Relaxed structures: monolayer BiOI on PdBi2

The learned potential PET-MAD placed the sheet on the contact. DFT then relaxed the sheet and the contact's outer planes.

The sheet on a slab of the contact (Bi70I18O18Pd26), relaxed in r2SCAN+rVV10:
132
Lattice="11.9534 0 0 0 11.9534 0 0 0 34.113" pbc="T T F"
Bi 2.299 0.46 7.009
Bi 6.896 1.379 7.009
Bi 11.494 2.299 7.009
Bi 4.138 3.218 7.009
Bi 8.735 4.138 7.009
Bi 1.379 5.057 7.009
Bi 5.977 5.977 7.009
Bi 10.574 6.896 7.009
Bi 3.218 7.816 7.009
Bi 7.816 8.735 7.009
Bi 0.46 9.655 7.009
Bi 5.057 10.574 7.009
Bi 9.655 11.494 7.009
Pd 0 0 8.813
Pd 4.598 0.919 8.813
Pd 9.195 1.839 8.813
Pd 1.839 2.759 8.813
Pd 6.436 3.678 8.813
Pd 11.034 4.598 8.813
Pd 3.678 5.517 8.813
Pd 8.275 6.436 8.813
Pd 0.919 7.356 8.813
Pd 5.517 8.275 8.813
Pd 10.114 9.195 8.813
Pd 2.759 10.114 8.813
Pd 7.356 11.034 8.813
Bi 2.299 0.46 10.609
Bi 6.896 1.379 10.609
Bi 11.494 2.299 10.609
Bi 4.138 3.218 10.609
Bi 8.735 4.138 10.609
Bi 1.379 5.057 10.609
Bi 5.977 5.977 10.609
Bi 10.574 6.896 10.609
Bi 3.218 7.816 10.609
Bi 7.816 8.735 10.609
Bi 0.46 9.655 10.609
Bi 5.057 10.574 10.609
Bi 9.655 11.494 10.609
Bi 4.596 0.914 13.678
Bi 9.194 1.842 13.673
Bi 1.837 2.754 13.667
Bi 6.44 3.667 13.672
Bi 11.04 4.589 13.67
Bi 3.678 5.518 13.667
Bi 8.274 6.438 13.664
Bi 0.915 7.354 13.661
Bi 5.511 8.267 13.672
Bi 10.116 9.196 13.684
Bi 2.767 10.114 13.665
Bi 7.358 11.03 13.653
Bi 11.949 11.944 13.661
Pd 2.279 0.453 15.467
Pd 6.896 1.347 15.465
Pd 11.501 2.272 15.458
Pd 4.131 3.229 15.457
Pd 8.739 4.158 15.464
Pd 1.389 5.059 15.459
Pd 5.987 5.957 15.463
Pd 10.57 6.883 15.465
Pd 3.191 7.818 15.461
Pd 7.8 8.74 15.466
Pd 0.488 9.653 15.458
Pd 5.085 10.569 15.46
Pd 9.642 11.511 15.463
Bi 10.114 9.203 17.245
Bi 4.587 0.914 17.265
Bi 9.184 1.842 17.274
Bi 1.834 2.747 17.272
Bi 6.443 3.658 17.251
Bi 11.048 4.591 17.255
Bi 3.678 5.526 17.275
Bi 8.273 6.436 17.287
Bi 0.913 7.34 17.28
Bi 5.501 8.262 17.252
Bi 2.768 10.118 17.278
Bi 7.37 11.025 17.291
Bi 0.003 11.939 17.279
I 2.291 0.411 20.966
I 6.278 0.426 20.977
I 10.255 0.395 20.976
I 2.278 4.4 20.976
I 6.267 4.416 21.002
I 10.24 4.383 20.999
I 2.309 8.376 20.976
I 6.298 8.39 21
I 10.273 8.358 20.995
Bi 0.303 2.401 22.858
Bi 4.283 2.399 22.858
Bi 8.27 2.4 22.864
Bi 0.302 6.387 22.863
Bi 4.282 6.386 22.864
Bi 8.269 6.387 22.869
Bi 0.301 10.373 22.857
Bi 4.281 10.372 22.858
Bi 8.269 10.373 22.864
O 0.301 0.408 24.066
O 4.282 0.412 24.066
O 8.269 0.41 24.072
O 2.29 2.401 24.066
O 6.272 2.402 24.069
O 10.262 2.398 24.069
O 0.3 4.39 24.068
O 4.28 4.394 24.069
O 8.267 4.392 24.075
O 2.292 6.387 24.072
O 6.274 6.389 24.075
O 10.264 6.385 24.075
O 0.304 8.38 24.068
O 4.284 8.384 24.069
O 8.271 8.382 24.075
O 2.294 10.373 24.066
O 6.276 10.375 24.069
O 10.266 10.371 24.068
Bi 2.292 0.41 25.294
Bi 6.275 0.409 25.295
Bi 10.263 0.41 25.295
Bi 2.292 4.393 25.295
Bi 6.275 4.393 25.296
Bi 10.263 4.392 25.296
Bi 2.292 8.38 25.295
Bi 6.275 8.38 25.296
Bi 10.263 8.38 25.296
I 0.3 2.399 27.14
I 4.281 2.402 27.14
I 8.267 2.401 27.139
I 0.301 6.385 27.139
I 4.283 6.388 27.139
I 8.269 6.386 27.138
I 0.302 10.371 27.14
I 4.284 10.374 27.14
I 8.27 10.372 27.139
